Relaxed structures: Fd-3m ZrMo2(100) on Cmc21 Ca3Ti2O7(100)

1 cell of ZrMo2(100) on 1 of Ca3Ti2O7(100), with [01-1] along [010]; the film is strained by +1.3% and +0.7% in the plane and −0.8% along its normal. The learned potential PET-MAD placed the film on the substrate, for up to three pairs of terminations. DFT then relaxed up to 6 Å on each side of the interface, with the rest of the substrate held and the rest of the film rigid, and the same atoms of each slab alone.

The interface (12 Ca, 14 Mo, 28 O, 8 Ti and 7 Zr atoms), relaxed in r2SCAN+rVV10:
69
Lattice="5.3996 0 0 0 5.4357 0 0 0 44.8" pbc="T T F"
O 3.705 0.065 6.943
O 1.698 2.784 6.942
Ca 1.457 0.459 7.154
Ca 3.951 3.181 7.154
O 5.151 1.801 8.565
O 0.252 4.52 8.566
Ti 4.054 0.261 8.798
Ti 1.35 2.978 8.796
O 2.455 1.294 9.099
O 2.946 4.013 9.1
O 4.432 0.291 10.746
O 0.969 3.008 10.746
Ca 1.363 0.009 10.761
Ca 4.04 2.73 10.761
O 2.491 1.343 12.37
O 2.909 4.061 12.37
Ti 4.052 0.228 12.665
Ti 1.348 2.946 12.665
O 5.189 1.768 12.903
O 0.211 4.486 12.903
Ca 1.393 0.407 14.377
Ca 4.006 3.125 14.377
O 3.713 0.103 14.571
O 1.687 2.821 14.571
O 1.013 0.103 16.604
O 4.387 2.821 16.604
Ca 4.093 0.407 16.798
Ca 1.306 3.125 16.798
O 2.489 1.768 18.273
O 2.911 4.486 18.273
Ti 1.352 0.228 18.51
Ti 4.048 2.946 18.51
O 5.191 1.343 18.805
O 0.209 4.061 18.805
O 1.755 0.295 20.445
Ca 1.328 2.724 20.412
Ca 4.085 5.428 20.429
O 3.663 3.011 20.469
O 5.199 1.346 22.082
O 0.222 4.059 22.057
Ti 1.344 0.207 22.29
Ti 4.053 2.93 22.371
O 2.522 1.733 22.649
O 2.896 4.461 22.65
Ca 1.34 3.123 24.019
Ca 3.962 0.431 24.091
O 0.947 0.104 24.247
O 4.466 2.827 24.377
Zr 0.942 0.271 26.25
Mo 4.551 2.918 26.491
Mo 2.209 2.967 27.11
Zr 3.574 0.235 27.857
Mo 0.739 4.281 28.744
Mo 0.737 1.616 28.773
Zr 3.453 2.945 29.677
Mo 2.106 0.225 30.631
Mo 4.811 0.224 30.606
Zr 0.733 2.944 31.539
Mo 3.432 1.584 32.478
Mo 3.433 4.302 32.478
Zr 0.735 0.227 33.42
Mo 2.086 2.944 34.38
Mo 4.787 2.943 34.377
Zr 3.438 0.225 35.245
Mo 0.734 1.585 36.238
Mo 0.738 4.298 36.235
Zr 3.44 2.947 37.103
Mo 2.26 0.23 37.871
Mo 4.633 0.23 37.898

The strained slab of Fd-3m ZrMo2(100) alone (14 Mo and 7 Zr atoms), relaxed in r2SCAN+rVV10:
21
Lattice="5.3996 0 0 0 5.4357 0 0 0 25.6" pbc="T T F"
Zr 0.83 0.241 6.928
Mo 2.259 2.946 7.721
Mo 4.8 2.946 7.722
Zr 3.529 0.226 8.622
Mo 0.829 1.588 9.472
Mo 0.829 4.303 9.469
Zr 3.529 2.943 10.432
Mo 2.167 0.223 11.364
Mo 4.89 0.223 11.364
Zr 0.83 2.94 12.283
Mo 3.529 1.58 13.223
Mo 3.53 4.298 13.222
Zr 0.832 0.224 14.164
Mo 2.183 2.94 15.124
Mo 4.884 2.94 15.121
Zr 3.535 0.221 15.989
Mo 0.831 1.581 16.982
Mo 0.835 4.294 16.98
Zr 3.537 2.943 17.847
Mo 2.357 0.226 18.615
Mo 4.73 0.227 18.642

The interface (12 Ca, 14 Mo, 28 O, 8 Ti and 7 Zr atoms), relaxed in r2SCAN+rVV10:
69
Lattice="5.3996 0 0 0 5.4357 0 0 0 44.8" pbc="T T F"
O 3.705 0.065 6.874
O 1.698 2.784 6.873
Ca 1.457 0.459 7.085
Ca 3.951 3.181 7.085
O 5.151 1.801 8.496
O 0.252 4.52 8.497
Ti 4.054 0.261 8.729
Ti 1.35 2.978 8.728
O 2.455 1.294 9.03
O 2.946 4.013 9.031
Ca 1.363 0.009 10.692
O 4.432 0.291 10.677
Ca 4.04 2.73 10.693
O 0.969 3.008 10.678
O 2.491 1.343 12.301
O 2.909 4.061 12.301
Ti 4.052 0.228 12.596
Ti 1.348 2.946 12.596
O 5.189 1.768 12.834
O 0.211 4.486 12.834
Ca 1.393 0.407 14.308
Ca 4.006 3.125 14.308
O 3.713 0.103 14.502
O 1.687 2.821 14.502
O 1.013 0.103 16.535
O 4.387 2.821 16.535
Ca 4.093 0.407 16.73
Ca 1.306 3.125 16.73
O 2.489 1.768 18.204
O 2.911 4.486 18.204
Ti 1.352 0.228 18.441
Ti 4.048 2.946 18.441
O 5.191 1.343 18.736
O 0.209 4.061 18.736
Ca 1.317 2.691 20.34
Ca 4.079 0.031 20.38
O 1.724 0.301 20.382
O 3.671 2.995 20.386
O 0.267 4.033 21.995
O 5.248 1.382 22.137
Ti 1.376 0.136 22.276
Ti 4.003 2.967 22.265
O 2.541 1.756 22.549
O 3.001 4.561 22.495
Ca 1.171 2.835 23.945
Ca 4.106 0.528 24.037
O 1.056 0.008 24.238
O 4.298 2.972 24.265
Mo 3.852 3.832 26.07
Mo 1.478 4.729 26.112
Zr 2.645 1.593 27.185
Mo 5.362 0.213 27.898
Mo 5.349 2.964 27.877
Zr 2.662 4.303 28.928
Mo 1.296 1.606 29.83
Mo 4.023 1.564 29.823
Zr 5.361 4.302 30.746
Mo 2.662 0.226 31.682
Mo 2.661 2.943 31.682
Zr 5.361 1.586 32.622
Mo 1.321 4.302 33.569
Mo 4.01 4.302 33.567
Zr 2.665 1.586 34.48
Mo 5.368 0.227 35.409
Mo 5.367 2.944 35.417
Zr 2.67 4.306 36.328
Mo 1.419 1.597 37.182
Mo 3.929 1.587 37.182
Zr 5.367 4.329 37.95
